Relaxed surfaces of B3Pd20In4 (P-3m1)

Miller indices refer to the conventional cell with roughly a = 5.7 Å, c = 14.0 Å. A slab's termination, or an adsorbate's site, needn't be the most stable one. Unless it was free, the lattice is the bulk crystal's, which may come from another functional.

A (0001) slab (3 B, 4 In and 20 Pd atoms), relaxed in r2SCAN:
27
Lattice="5.732 0 0 -2.866 4.9641 0 0 0 26.1087" pbc="T T F"
Pd 0 1.611 7.216
In 2.866 1.655 7.165
Pd -1.471 4.158 7.216
Pd 1.471 4.158 7.216
B 0 3.309 8.373
In 0 0 9.596
Pd 2.866 0.025 9.595
Pd 1.455 2.47 9.595
Pd 4.277 2.47 9.595
Pd 1.466 0.846 11.874
Pd 4.266 0.846 11.874
Pd 0 3.309 11.912
Pd 2.866 3.271 11.874
B 0 0 13.054
Pd 0 1.693 14.235
Pd 2.866 1.655 14.196
Pd -1.4 4.118 14.235
Pd 1.4 4.118 14.235
In 0 0 16.513
Pd -1.411 2.495 16.514
Pd 1.411 2.495 16.514
Pd 0 4.939 16.514
B 2.866 1.655 17.735
Pd 1.395 0.806 18.893
Pd 4.337 0.806 18.893
In 0 3.309 18.944
Pd 2.866 3.353 18.893

A (10-11) slab (9 B, 12 In and 60 Pd atoms), relaxed in r2SCAN:
81
Lattice="5.732 0 0 2.866 14.9353 0 0 0 26.1301" pbc="T T F"
In 2.866 4.997 7.118
Pd 2.866 0.03 7.189
Pd 1.467 2.466 7.205
Pd 4.265 2.466 7.205
Pd 5.732 5.036 7.229
Pd 4.333 7.483 7.184
Pd 7.131 7.483 7.184
In 5.732 10.039 7.175
Pd 2.866 10.062 7.247
Pd 4.264 12.477 7.244
Pd 7.201 12.477 7.244
Pd 5.732 0.013 7.324
B 5.732 3.292 8.34
B 2.866 8.348 8.335
B 5.732 13.316 8.405
In 2.866 1.586 9.503
In 5.732 6.707 9.508
Pd 5.732 1.639 9.601
Pd 1.466 4.167 9.571
Pd 4.266 4.167 9.571
Pd 2.866 6.637 9.558
Pd 4.31 9.197 9.577
Pd 7.154 9.197 9.577
Pd 5.732 11.615 9.603
Pd 2.866 11.656 9.58
Pd 4.265 14.118 9.627
Pd 7.199 14.118 9.627
Pd 1.457 5.818 11.842
Pd 4.275 5.818 11.842
Pd 5.732 8.36 11.849
Pd 1.416 0.819 11.892
Pd 4.316 0.819 11.892
In 5.732 3.312 11.898
Pd 2.866 3.357 11.876
In 2.866 8.402 11.906
Pd 4.339 10.815 11.873
Pd 7.125 10.815 11.873
Pd 2.866 13.325 11.889
Pd 5.732 13.29 11.923
B 5.732 6.682 13.048
B 2.866 1.654 13.082
B 2.866 11.635 13.065
In 2.866 5.023 14.232
Pd 1.45 7.516 14.239
Pd 4.282 7.516 14.239
Pd 2.866 9.946 14.241
Pd 5.732 9.98 14.207
In 2.866 14.869 14.224
Pd 1.409 2.518 14.288
Pd 4.323 2.518 14.288
Pd 5.732 4.979 14.254
Pd 4.339 12.456 14.257
Pd 7.125 12.456 14.257
Pd 5.732 14.911 14.281
Pd 2.866 6.696 16.53
Pd 4.265 9.153 16.503
Pd 7.199 9.153 16.503
Pd 5.732 11.656 16.527
In 2.866 1.629 16.622
Pd 5.732 1.698 16.573
Pd 1.4 4.168 16.559
Pd 4.332 4.168 16.559
In 5.732 6.75 16.627
Pd 2.866 11.615 16.55
Pd 4.31 14.074 16.553
Pd 7.154 14.074 16.553
B 5.732 9.954 17.725
B 2.866 5.043 17.79
B 2.866 14.923 17.795
Pd 2.866 8.323 18.807
Pd 1.467 0.852 18.946
Pd 4.265 0.852 18.946
Pd 2.866 3.299 18.901
Pd 1.399 5.869 18.926
Pd 4.333 5.869 18.926
Pd 5.732 8.306 18.941
Pd 4.264 10.794 18.886
Pd 7.201 10.794 18.886
Pd 2.866 13.209 18.883
In 5.732 3.339 19.012
In 5.732 13.232 18.955

A (10-12) slab (9 B, 12 In and 60 Pd atoms), relaxed in r2SCAN:
81
Lattice="5.732 0 0 0 17.2334 0 0 0 27.9067" pbc="T T F"
Pd 1.368 6.451 7.299
Pd 4.364 6.451 7.299
In 0 8.858 7.907
Pd 2.866 8.805 7.979
B 2.866 6.841 8.605
Pd 1.474 11.113 8.63
Pd 4.258 11.113 8.63
In 0 4.889 9.173
Pd 2.866 4.861 9.234
Pd 0 13.486 9.233
Pd 2.866 13.434 9.375
Pd 1.4 15.788 9.892
Pd 4.332 15.788 9.892
Pd 1.406 7.314 9.99
Pd 4.326 7.314 9.99
B 0 11.587 9.981
In 0 0.943 10.458
Pd 2.866 0.99 10.571
Pd 0 9.629 10.657
Pd 2.866 9.674 10.658
Pd 1.431 3.328 11.054
Pd 4.301 3.328 11.054
B 2.866 16.26 11.216
Pd 1.466 12.013 11.377
Pd 4.266 12.013 11.377
Pd 0 5.82 11.889
In 2.866 5.825 11.918
In 0 14.342 11.902
Pd 2.866 14.353 12.03
B 0 3.848 12.484
Pd 1.388 8.194 12.598
Pd 4.344 8.194 12.598
Pd 1.407 16.77 12.647
Pd 4.325 16.77 12.647
Pd 0 1.911 13.238
In 2.866 1.98 13.205
Pd 0 10.58 13.331
Pd 2.866 10.624 13.325
Pd 1.442 4.35 13.887
Pd 4.29 4.35 13.887
B 2.866 8.654 13.953
Pd 1.442 12.958 14.02
Pd 4.29 12.958 14.02
Pd 0 6.728 14.576
Pd 2.866 6.684 14.581
In 2.866 15.328 14.701
Pd 0 15.397 14.668
Pd 1.407 0.538 15.26
Pd 4.325 0.538 15.26
Pd 1.388 9.114 15.308
Pd 4.344 9.114 15.308
B 0 13.46 15.422
Pd 2.866 2.955 15.877
In 0 2.966 16.005
Pd 0 11.488 16.017
In 2.866 11.483 15.988
Pd 1.466 5.295 16.53
Pd 4.266 5.295 16.53
B 2.866 1.048 16.691
Pd 1.431 13.98 16.852
Pd 4.301 13.98 16.852
Pd 2.866 7.634 17.249
Pd 0 7.679 17.249
Pd 2.866 16.318 17.335
In 0 16.365 17.448
B 0 5.721 17.926
Pd 1.406 9.994 17.916
Pd 4.326 9.994 17.916
Pd 1.4 1.52 18.015
Pd 4.332 1.52 18.015
Pd 2.866 3.874 18.532
Pd 0 3.822 18.673
In 0 12.419 18.734
Pd 2.866 12.447 18.672
Pd 1.474 6.195 19.277
Pd 4.258 6.195 19.277
B 2.866 10.467 19.302
Pd 2.866 8.503 19.928
In 0 8.45 20
Pd 1.368 10.857 20.608
Pd 4.364 10.857 20.608

A (10-10) slab (9 B, 12 In and 60 Pd atoms), relaxed in r2SCAN:
81
Lattice="5.732 0 0 0 14.0862 0 0 0 29.2586" pbc="T T F"
Pd 1.434 3.361 7.368
Pd 4.298 3.361 7.368
Pd 2.866 1.051 7.952
B 0 4.639 7.992
Pd 0 1.091 8.141
In 0 8.169 8.103
Pd 2.866 8.27 8.195
Pd 1.449 5.891 8.756
Pd 4.283 5.891 8.756
Pd 1.388 12.886 8.871
Pd 4.344 12.886 8.871
Pd 0 10.544 9.544
In 2.866 10.652 9.545
In 2.866 3.406 9.681
B 2.866 14.085 9.677
Pd 0 3.496 9.765
Pd 1.46 8.175 10.517
Pd 4.272 8.175 10.517
Pd 1.405 1.172 10.562
Pd 4.327 1.172 10.562
Pd 2.866 5.837 11.248
In 0 5.829 11.277
B 0 9.449 11.289
Pd 0 12.896 11.326
Pd 2.866 12.895 11.374
Pd 1.46 10.609 12.13
Pd 4.272 10.609 12.13
Pd 1.413 3.477 12.165
Pd 4.319 3.477 12.165
Pd 0 1.181 12.953
Pd 2.866 1.163 13.002
B 2.866 4.672 12.981
Pd 0 8.216 12.997
In 2.866 8.248 12.984
Pd 1.402 5.895 13.809
Pd 4.33 5.895 13.809
Pd 1.471 12.907 13.774
Pd 4.261 12.907 13.774
B 0 0 14.629
Pd 2.866 10.597 14.583
In 0 10.657 14.604
In 0 3.43 14.655
Pd 2.866 3.489 14.676
Pd 1.471 1.179 15.485
Pd 4.261 1.179 15.485
Pd 1.402 8.191 15.45
Pd 4.33 8.191 15.45
In 2.866 5.839 16.275
Pd 0 5.87 16.262
B 2.866 9.414 16.278
Pd 0 12.905 16.306
Pd 2.866 12.923 16.257
Pd 1.46 3.477 17.128
Pd 4.272 3.477 17.128
Pd 1.413 10.61 17.093
Pd 4.319 10.61 17.093
Pd 0 1.191 17.933
Pd 2.866 1.192 17.885
B 0 4.638 17.97
Pd 2.866 8.249 18.011
In 0 8.257 17.982
Pd 1.46 5.911 18.741
Pd 4.272 5.911 18.741
Pd 1.405 12.914 18.697
Pd 4.327 12.914 18.697
Pd 0 10.59 19.493
B 2.866 0.002 19.581
In 2.866 10.68 19.577
In 2.866 3.434 19.713
Pd 0 3.543 19.714
Pd 1.388 1.201 20.387
Pd 4.344 1.201 20.387
Pd 1.449 8.195 20.503
Pd 4.283 8.195 20.503
Pd 2.866 5.816 21.064
Pd 0 12.995 21.117
In 0 5.917 21.155
B 0 9.447 21.266
Pd 2.866 13.036 21.306
Pd 1.434 10.726 21.891
Pd 4.298 10.726 21.891
